Relaxed surfaces of La5Ge3N (P63/mcm)

Miller indices refer to the conventional cell with roughly a = 8.9 Å, c = 6.7 Å. A slab's termination, or an adsorbate's site, needn't be the most stable one. Unless it was free, the lattice is the bulk crystal's, which may come from another functional.

A (11-22) slab (24 Ge, 40 La and 8 N atoms), relaxed in r2SCAN with the first 36 atoms held:
72
Lattice="11.3081 0 0 0 15.5235 0 0 0 25.5424" pbc="T T F"
La 10.123 6.041 10.644
Ge 4.588 7.762 10.553
La 10.123 9.482 10.644
Ge 3.814 3.151 11.148
Ge 3.814 12.372 11.148
La 3.681 0 11.25
N 6.307 0 11.405
La 0.653 2.587 11.405
La 6.307 5.174 11.405
N 0.653 7.762 11.405
La 6.307 10.349 11.405
La 0.653 12.936 11.405
La 8.933 0 11.56
Ge 8.8 3.151 11.662
Ge 8.8 12.372 11.662
La 2.491 6.041 12.166
La 2.491 9.482 12.166
Ge 8.026 7.762 12.257
Ge 1.036 0 13.285
La 6.571 1.72 13.377
La 6.571 13.803 13.377
Ge 0.262 4.611 13.881
Ge 0.262 10.913 13.881
La 0.13 7.762 13.983
N 8.409 0 14.137
La 2.755 2.587 14.137
La 8.409 5.174 14.137
N 2.755 7.762 14.137
La 8.409 10.349 14.137
La 2.755 12.936 14.137
La 5.381 7.762 14.292
Ge 5.248 4.611 14.394
Ge 5.248 10.913 14.394
La 10.248 1.72 14.898
La 10.248 13.803 14.898
Ge 4.474 0 14.99
La 2.56 1.8 8.307
La 2.56 13.723 8.307
Ge 8.746 0 8.422
La 9.623 2.936 8.512
Ge 7.06 4.653 8.474
La 7.718 7.762 8.459
Ge 7.06 10.87 8.474
La 9.623 12.588 8.512
La 4.072 5.283 8.745
La 4.072 10.24 8.745
N 4.031 0 8.865
Ge 1.102 4.542 8.943
La 0.986 7.762 8.869
Ge 1.102 10.982 8.943
N 9.938 7.762 9.003
Ge 0.065 0 9.143
La 6.239 1.717 9.508
La 6.239 13.807 9.508
La 2.823 6.045 16.035
La 2.823 9.479 16.035
Ge 8.997 7.762 16.4
N 10.432 0 16.539
Ge 7.96 3.22 16.599
Ge 7.96 12.303 16.599
La 8.076 0 16.673
N 5.031 7.762 16.677
La 4.99 2.479 16.798
La 4.99 13.045 16.798
La 10.748 4.826 17.031
La 10.748 10.698 17.031
La 1.344 0 17.083
Ge 2.003 3.108 17.068
Ge 0.317 7.762 17.12
Ge 2.003 12.415 17.068
La 6.502 5.961 17.235
La 6.502 9.562 17.235

A (10-12) slab (24 Ge, 40 La and 8 N atoms), relaxed in r2SCAN with the first 24 atoms held:
72
Lattice="8.9625 0 0 0 16.986 0 0 0 28.2433" pbc="T T F"
Ge 1.819 0.619 12.25
Ge 2.662 9.112 12.25
N 0 4.199 12.546
N 4.481 12.692 12.546
Ge 7.143 7.778 12.843
Ge 6.3 16.271 12.843
La 0.993 6.471 13.423
La 3.488 14.964 13.423
La 4.481 1.834 13.597
La 0 10.327 13.597
Ge 3.638 4.898 14.122
La 6.976 4.898 14.122
Ge 0.843 13.392 14.122
La 6.468 13.392 14.122
La 4.481 7.963 14.647
La 0 16.456 14.647
La 0.993 3.326 14.82
La 3.488 11.819 14.82
Ge 7.143 2.019 15.401
Ge 6.3 10.512 15.401
N 0 5.598 15.697
N 4.481 14.091 15.697
Ge 2.662 0.685 15.993
Ge 1.819 9.178 15.993
La 6.977 2.201 8.248
La 3.971 5.367 8.166
La 0.153 13.789 8.335
Ge 3.911 2.428 8.561
Ge 7.46 16.227 8.919
La 1.215 0.821 9.028
Ge 6.085 7.386 8.984
La 3.697 9.305 8.997
N 8.783 2.736 9.639
Ge 2.51 14.843 9.735
Ge 1.862 6.604 9.914
N 4.306 11.245 9.902
La 5.308 13.329 10.135
La 8.556 8.777 10.169
La 4.667 0.01 10.286
La 8.116 5.087 10.273
Ge 5.247 3.319 10.63
Ge 8.163 11.937 10.641
La 2.097 3.564 11.132
La 2.371 12.028 11.212
La 4.602 6.474 11.501
La 8.813 14.98 11.512
La 7.939 1.926 11.847
La 5.51 10.451 11.896
La 7.933 7.839 16.347
La 5.504 16.364 16.397
La 4.631 3.31 16.731
La 8.842 11.816 16.742
La 2.11 6.262 17.032
La 2.385 14.726 17.111
Ge 5.281 6.353 17.602
Ge 8.197 14.971 17.613
La 8.777 1.294 17.957
La 5.328 13.203 17.971
La 8.135 4.961 18.109
La 4.888 9.513 18.075
N 0.175 7.045 18.342
Ge 2.62 11.686 18.33
Ge 1.971 3.447 18.509
N 4.661 15.554 18.604
La 3.266 0.483 19.216
La 0.784 8.985 19.246
Ge 5.984 2.063 19.325
Ge 7.359 10.904 19.259
Ge 0.57 15.862 19.683
La 4.329 4.501 19.908
La 6.467 16.089 19.995
La 0.51 12.923 20.077

A (0001) slab (24 Ge, 40 La and 8 N atoms), relaxed in r2SCAN with the first 30 atoms held:
72
Lattice="8.9625 0 0 0 15.5235 0 0 0 29.4308" pbc="T T F"
La 1.986 0 12.992
Ge 5.324 0 12.992
La 7.969 1.72 12.992
Ge 1.819 3.151 12.992
Ge 6.3 4.611 12.992
La 3.488 6.041 12.992
Ge 0.843 7.762 12.992
La 6.468 7.762 12.992
La 3.488 9.482 12.992
Ge 6.3 10.913 12.992
Ge 1.819 12.372 12.992
La 7.969 13.803 12.992
N 0 0 14.715
La 4.481 2.587 14.715
La 0 5.174 14.715
N 4.481 7.762 14.715
La 0 10.349 14.715
La 4.481 12.936 14.715
Ge 3.638 0 16.439
La 6.976 0 16.439
La 0.993 1.72 16.439
Ge 7.143 3.151 16.439
Ge 2.662 4.611 16.439
La 5.474 6.041 16.439
La 2.495 7.762 16.439
Ge 8.12 7.762 16.439
La 5.474 9.482 16.439
Ge 2.662 10.913 16.439
Ge 7.143 12.372 16.439
La 0.993 13.803 16.439
La 0.157 5.07 7.808
La 0.157 10.453 7.808
N 4.498 7.762 8.553
Ge 8.219 7.762 9.106
Ge 7.446 3.111 9.364
Ge 7.446 12.413 9.364
Ge 2.508 4.651 9.54
La 5.446 6.02 9.473
La 5.446 9.503 9.473
Ge 2.508 10.873 9.54
La 2.506 7.762 9.719
La 6.859 0 9.818
La 1.228 1.836 9.928
La 1.228 13.688 9.928
Ge 3.743 0 10.186
La 4.636 2.818 10.965
La 4.636 12.706 10.965
N 8.943 0 11.246
La 8.873 5.268 11.25
La 8.873 10.256 11.25
N 4.481 7.762 11.482
N 0 0 17.948
La 4.571 2.494 18.18
N 4.501 7.762 18.185
La 4.571 13.029 18.18
La 8.807 4.944 18.466
La 8.807 10.58 18.466
Ge 0.738 7.762 19.245
La 3.253 5.926 19.503
La 3.253 9.598 19.503
La 6.585 7.762 19.612
La 1.976 0 19.712
Ge 1.973 3.111 19.89
Ge 1.973 12.412 19.89
La 7.998 1.742 19.957
La 7.998 13.782 19.957
Ge 5.998 4.651 20.066
Ge 5.998 10.873 20.066
Ge 5.225 0 20.325
N 8.946 0 20.877
La 4.324 2.692 21.623
La 4.324 12.832 21.623

A (11-21) slab (18 Ge, 30 La and 6 N atoms), relaxed in r2SCAN with the first 18 atoms held:
54
Lattice="11.3081 0 0 0.6529 11.2892 0 0 0 25.8665" pbc="T T F"
La 3.941 1.354 11.577
La 1.579 3.856 11.577
La 7.756 0.205 11.684
N 4.205 3.968 11.684
La 0.653 7.732 11.684
La 6.83 4.081 11.791
La 4.469 6.583 11.791
La 8.145 7.688 12.836
Ge 10.242 5.334 12.977
Ge 5.916 9.917 12.977
Ge 10.902 10.29 13.33
La 9.859 2.19 13.563
N 6.307 5.953 13.563
La 2.755 9.716 13.563
Ge 1.712 1.615 13.795
Ge 6.698 1.989 14.149
Ge 2.372 6.572 14.149
La 4.469 4.218 14.289
N 0.205 0.193 8.131
La 9.043 0.307 8.086
La 7.485 3.443 8.092
La 3.869 7.274 8.092
La 0.829 9.01 8.086
La 2.797 0.294 8.176
La 0.455 2.775 8.176
Ge 5.898 1.108 9.09
Ge 1.447 5.824 9.09
La 4.067 3.839 9.239
Ge 6.449 6.087 9.322
N 2.157 2.036 9.772
La 9.627 5.847 9.792
La 6.394 9.274 9.792
Ge 9.678 9.135 9.853
Ge 9.516 2.608 10.296
Ge 3.153 9.349 10.296
La 0.328 0.31 10.723
La 8.078 5.175 15.265
La 5.633 7.766 15.265
La 10.867 7.719 15.4
N 8.236 7.774 15.38
La 8.334 10.403 15.4
La 4.028 0.787 15.584
La 1.018 3.976 15.584
Ge 9.741 2.844 16.774
Ge 3.402 9.56 16.774
La 11.758 11.098 16.779
N 10.12 9.552 16.962
Ge 3.717 3.508 17.207
Ge 5.535 5.224 17.182
La 6.712 2.437 17.387
Ge 10.396 5.382 17.391
La 2.82 6.56 17.387
Ge 5.973 10.068 17.391
La 8.508 8.03 17.789
